Relaxed surfaces of Nb4S16Pd7Mo8Se8 (R3m)

Miller indices refer to the conventional cell with roughly a = 6.6 Å, c = 63.3 Å. A slab's termination, or an adsorbate's site, needn't be the most stable one. Unless it was free, the lattice is the bulk crystal's, which may come from another functional.

A (0001) slab (8 Mo, 4 Nb, 7 Pd, 16 S and 8 Se atoms), relaxed in r2SCAN with the first 22 atoms held:
43
Lattice="6.6525 0 0 -3.3262 5.7612 0 0 0 33.2409" pbc="T T F"
Pd -1.475 2.989 12.864
Pd 1.475 2.989 12.864
Pd 0 5.544 12.864
S 1.649 0.952 14.301
S 5.003 0.952 14.301
S 3.326 3.857 14.301
S 0 3.841 14.511
Nb 0 0 15.859
Nb 3.326 0.049 15.938
Nb 1.705 2.856 15.938
Nb 4.947 2.856 15.938
S 1.589 0.917 17.465
S 5.063 0.917 17.465
S 0 3.841 17.532
S 3.326 3.926 17.465
Pd 3.326 0.116 18.932
Pd 1.763 2.823 18.932
Pd 4.889 2.823 18.932
S 0 0 21.205
S -1.638 2.895 21.256
S 1.638 2.895 21.256
S 0 5.732 21.256
Se 0 0 7.396
Se 3.326 0.005 7.395
Se 1.667 2.878 7.395
Se 4.985 2.878 7.395
Mo 0 3.841 9.041
Mo 1.662 0.959 9.059
Mo 4.991 0.959 9.059
Mo 3.326 3.842 9.059
S 0 0 10.558
S -1.656 2.885 10.562
S 1.656 2.885 10.562
S 0 5.752 10.562
Mo 1.645 0.95 22.726
Mo 5.008 0.95 22.726
Mo 3.326 3.862 22.726
Mo 0 3.841 22.788
Se 0 0 24.394
Se 3.326 0.099 24.43
Se 1.749 2.831 24.43
Se 4.903 2.831 24.43
Pd 0 3.841 25.766

A (0001) slab (16 Mo, 8 Nb, 14 Pd, 32 S and 16 Se atoms), relaxed in r2SCAN with the first 52 atoms held:
86
Lattice="6.6525 0 0 0 11.5224 0 0 0 35.6467" pbc="T T F"
S 0 0 12.95
S 3.326 5.761 12.95
S 1.654 2.886 12.973
S 4.999 2.886 12.973
S 0 5.751 12.973
S 1.672 8.647 12.973
S 4.98 8.647 12.973
S 3.326 11.512 12.973
Pd 1.475 2.989 15.27
Pd 5.177 2.989 15.27
Pd 0 5.544 15.27
Pd 1.851 8.75 15.27
Pd 4.802 8.75 15.27
Pd 3.326 11.306 15.27
S 1.649 0.952 16.706
S 5.003 0.952 16.706
S 3.326 3.857 16.706
S 1.677 6.714 16.706
S 4.976 6.714 16.706
S 0 9.618 16.706
S 0 3.841 16.917
S 3.326 9.602 16.917
Nb 0 0 18.264
Nb 3.326 0.049 18.344
Nb 1.705 2.856 18.344
Nb 4.947 2.856 18.344
Nb 0 5.81 18.344
Nb 3.326 5.761 18.264
Nb 1.621 8.617 18.344
Nb 5.032 8.617 18.344
S 1.589 0.917 19.871
S 5.063 0.917 19.871
S 0 3.841 19.937
S 3.326 3.926 19.871
S 1.737 6.679 19.871
S 4.915 6.679 19.871
S 3.326 9.602 19.937
S 0 9.688 19.871
Pd 3.326 0.116 21.338
Pd 1.763 2.823 21.338
Pd 4.889 2.823 21.338
Pd 0 5.877 21.338
Pd 1.563 8.584 21.338
Pd 5.09 8.584 21.338
S 0 0 23.611
S 3.326 5.761 23.611
S 1.638 2.895 23.662
S 5.015 2.895 23.662
S 0 5.732 23.662
S 1.689 8.657 23.662
S 4.964 8.657 23.662
S 3.326 11.493 23.662
Pd 0 0.09 7.542
Se 0 0.001 9.821
Se 3.326 0.011 9.797
Se 1.667 2.872 9.8
Se 4.985 2.872 9.8
Se 0 5.765 9.802
Se 3.326 5.762 9.799
Se 1.656 8.641 9.799
Se 4.997 8.641 9.799
Mo 0 3.838 11.446
Mo 3.326 9.605 11.443
Mo 1.676 0.966 11.473
Mo 4.977 0.966 11.473
Mo 3.326 3.842 11.463
Mo 1.664 6.722 11.464
Mo 4.988 6.722 11.464
Mo 0 9.588 11.472
Mo 1.654 0.937 25.14
Mo 4.998 0.937 25.14
Mo 3.326 3.86 25.132
Mo 1.685 6.727 25.14
Mo 4.967 6.727 25.14
Mo 0 9.617 25.147
Mo 0 3.842 25.2
Mo 3.326 9.602 25.169
Se 0 0 26.809
Se 1.757 2.819 26.84
Se 4.896 2.819 26.84
Se 3.326 5.759 26.803
Se 0 5.889 26.842
Se 1.66 8.646 26.813
Se 4.993 8.646 26.813
Se 3.326 11.513 26.813
Pd 0 3.851 28.149
